Relaxed structures: CuPd(110) on TaN-ended TaN(11−21) (ε-TaN structure)

The metal film is strained to fit the substrate, and the learned potential PET-MAD placed it. DFT then relaxed the substrate's upper half and the film's two nearest planes, with the rest of the film rigid.

The strained film alone (32 Cu and 32 Pd atoms), relaxed in r2SCAN+rVV10:
64
Lattice="5.9465 0 0 -2.5367 17.6581 0 0 0 28.3961" pbc="T T F"
Cu 0.2 1.953 16.604
Cu 3.177 1.959 16.603
Pd 1.744 4.176 16.618
Pd 4.729 4.165 16.616
Cu 0.296 6.367 16.603
Cu 3.304 6.362 16.605
Pd -1.114 8.609 16.632
Pd 1.853 8.572 16.627
Cu 0.463 10.799 16.606
Cu 3.348 10.793 16.603
Pd -1.011 13.005 16.613
Pd 1.971 13.03 16.625
Cu 0.517 15.21 16.6
Cu 3.519 15.218 16.603
Pd -0.9 17.423 16.619
Pd 2.068 17.425 16.615
Cu 3.236 4.308 18.646
Pd 1.797 6.503 18.649
Pd -1.07 10.915 18.636
Pd 2.017 15.333 18.647
Pd 1.688 2.088 18.654
Pd 4.661 2.091 18.655
Cu 0.258 4.298 18.654
Pd 4.773 6.506 18.662
Cu 0.37 8.729 18.662
Cu 3.336 8.716 18.657
Pd 1.91 10.931 18.674
Cu 0.466 13.131 18.656
Cu 3.459 13.138 18.663
Pd -0.954 15.343 18.657
Cu -2.393 17.541 18.654
Cu 0.588 17.545 18.654
Cu 0.202 2.169 20.713
Cu 3.175 2.169 20.713
Pd 1.743 4.376 20.713
Pd 4.717 4.376 20.713
Cu 0.311 6.584 20.713
Cu 3.285 6.584 20.713
Pd -1.121 8.791 20.713
Pd 1.853 8.791 20.713
Cu 0.42 10.998 20.713
Cu 3.394 10.998 20.713
Pd -1.012 13.205 20.713
Pd 1.962 13.205 20.713
Cu 0.53 15.413 20.713
Cu 3.503 15.413 20.713
Pd -0.902 17.62 20.713
Pd 2.071 17.62 20.713
Pd 1.689 2.169 22.81
Pd 4.662 2.169 22.81
Cu 0.257 4.376 22.81
Cu 3.23 4.376 22.81
Pd 1.798 6.584 22.81
Pd 4.771 6.584 22.81
Cu 0.366 8.791 22.81
Cu 3.339 8.791 22.81
Pd -1.066 10.998 22.81
Pd 1.907 10.998 22.81
Cu 0.475 13.205 22.81
Cu 3.448 13.205 22.81
Pd -0.957 15.413 22.81
Pd 2.016 15.413 22.81
Cu -2.389 17.62 22.81
Cu 0.584 17.62 22.81

The substrate's slab alone (45 N and 45 Ta atoms), relaxed in r2SCAN+rVV10:
90
Lattice="5.9465 0 0 -2.5367 17.6581 0 0 0 28.3961" pbc="T T F"
N 4.218 2.735 5.5
N 3.372 8.621 5.5
N 2.526 14.507 5.5
N 1.261 1.68 6.33
Ta 4.178 4.463 6.257
N 0.416 7.566 6.33
Ta 3.333 10.348 6.257
N -0.43 13.452 6.33
Ta 2.487 16.235 6.257
N 3.668 0.062 6.574
N 2.823 5.948 6.574
N 1.977 11.834 6.574
Ta 5.208 1.657 6.729
Ta 4.363 7.543 6.729
Ta 3.517 13.429 6.729
Ta 0.792 5.702 6.825
Ta -0.053 11.588 6.825
Ta -0.899 17.474 6.825
Ta 2.24 2.652 7.735
Ta 1.394 8.538 7.735
Ta 0.549 14.424 7.735
N 5.058 5.81 8.11
N 4.213 11.696 8.11
N 3.367 17.582 8.11
N 4.017 1.968 8.535
N 1.384 4.321 8.486
N 3.172 7.854 8.535
N 0.539 10.207 8.486
N 2.326 13.741 8.535
N -0.307 16.093 8.486
Ta 5.268 3.783 8.735
Ta 3.004 5.747 8.731
Ta 4.422 9.669 8.735
Ta 2.158 11.633 8.731
Ta 3.577 15.555 8.735
Ta 1.313 17.519 8.731
Ta 0.846 0.976 9.685
Ta 0 6.862 9.685
Ta -0.846 12.748 9.685
N 3.636 4.202 10.105
N 2.791 10.088 10.105
N 1.945 15.975 10.105
N 2.614 0.349 10.457
N -0.016 2.622 10.471
N 1.768 6.235 10.457
N -0.862 8.508 10.471
N 0.923 12.121 10.457
N -1.707 14.394 10.471
Ta 3.816 2.13 10.663
Ta 1.577 4.08 10.658
Ta 2.971 8.016 10.663
Ta 0.731 9.966 10.658
Ta 2.125 13.902 10.663
Ta -0.114 15.852 10.658
Ta 4.527 5.214 11.635
Ta 3.681 11.1 11.635
Ta 2.836 16.986 11.635
N 2.259 2.595 12.107
N 1.413 8.481 12.107
N 0.568 14.367 12.107
N 4.49 1.013 12.363
N 0.374 4.582 12.363
N 3.645 6.899 12.363
N -0.472 10.467 12.363
N 2.799 12.785 12.363
N -1.317 16.354 12.363
Ta 2.395 0.5 12.614
Ta 0.16 2.434 12.615
Ta 1.55 6.386 12.614
Ta -0.686 8.32 12.615
Ta 0.704 12.272 12.614
Ta -1.531 14.206 12.615
Ta 3.183 3.661 13.611
Ta 2.337 9.547 13.611
Ta 1.492 15.433 13.611
N 0.767 0.879 13.938
N -0.079 6.765 13.938
N -0.924 12.651 13.938
Ta 4.692 0.769 14.376
N 4.937 2.942 14.39
Ta 0.1 4.752 14.376
N 2.215 5.296 14.385
Ta 3.847 6.655 14.376
N 4.091 8.828 14.39
Ta -0.745 10.637 14.376
N 1.37 11.182 14.385
Ta 3.001 12.541 14.376
N 3.246 14.714 14.39
Ta -1.591 16.524 14.376
N 0.524 17.068 14.385

The strained film alone (32 Cu and 32 Pd atoms), relaxed in r2SCAN+rVV10:
64
Lattice="5.9465 0 0 -2.5367 17.6581 0 0 0 28.3961" pbc="T T F"
Cu 1.089 2.361 16.739
Cu 4.062 2.361 16.739
Cu 1.198 6.775 16.739
Cu 4.171 6.775 16.739
Cu 1.307 11.19 16.739
Cu 4.28 11.19 16.739
Cu -1.557 15.604 16.739
Cu 1.416 15.604 16.739
Pd 2.521 0.153 16.765
Pd 5.494 0.153 16.765
Pd -0.343 4.568 16.765
Pd 2.63 4.568 16.765
Pd -0.234 8.982 16.765
Pd 2.739 8.982 16.765
Pd -0.125 13.397 16.765
Pd 2.848 13.397 16.765
Cu 1.035 0.153 18.8
Cu 4.008 0.153 18.8
Pd 2.576 2.36 18.795
Pd 5.549 2.36 18.795
Cu 1.144 4.567 18.8
Cu 4.117 4.567 18.8
Pd -0.288 6.775 18.795
Pd 2.685 6.775 18.795
Cu 1.253 8.982 18.8
Cu 4.226 8.982 18.8
Pd -0.179 11.189 18.795
Pd 2.794 11.189 18.795
Cu -1.611 13.396 18.8
Cu 1.362 13.396 18.8
Pd -0.07 15.604 18.795
Pd 2.903 15.604 18.795
Pd 2.522 0.153 20.859
Pd 5.496 0.153 20.859
Cu 1.09 2.36 20.859
Cu 4.064 2.36 20.859
Pd -0.342 4.568 20.859
Pd 2.632 4.568 20.859
Cu 1.199 6.775 20.859
Cu 4.173 6.775 20.859
Pd -0.233 8.982 20.859
Pd 2.741 8.982 20.859
Cu 1.309 11.19 20.859
Cu 4.282 11.19 20.859
Pd -0.123 13.397 20.859
Pd 2.85 13.397 20.859
Cu -1.556 15.604 20.859
Cu 1.418 15.604 20.859
Cu 1.036 0.153 22.957
Cu 4.009 0.153 22.957
Pd 2.577 2.36 22.956
Pd 5.55 2.36 22.956
Cu 1.145 4.568 22.957
Cu 4.118 4.568 22.957
Pd -0.287 6.775 22.956
Pd 2.686 6.775 22.956
Cu 1.254 8.982 22.957
Cu 4.227 8.982 22.957
Pd -0.178 11.19 22.956
Pd 2.795 11.19 22.956
Cu -1.61 13.397 22.957
Cu 1.363 13.397 22.957
Pd -0.069 15.604 22.956
Pd 2.904 15.604 22.956
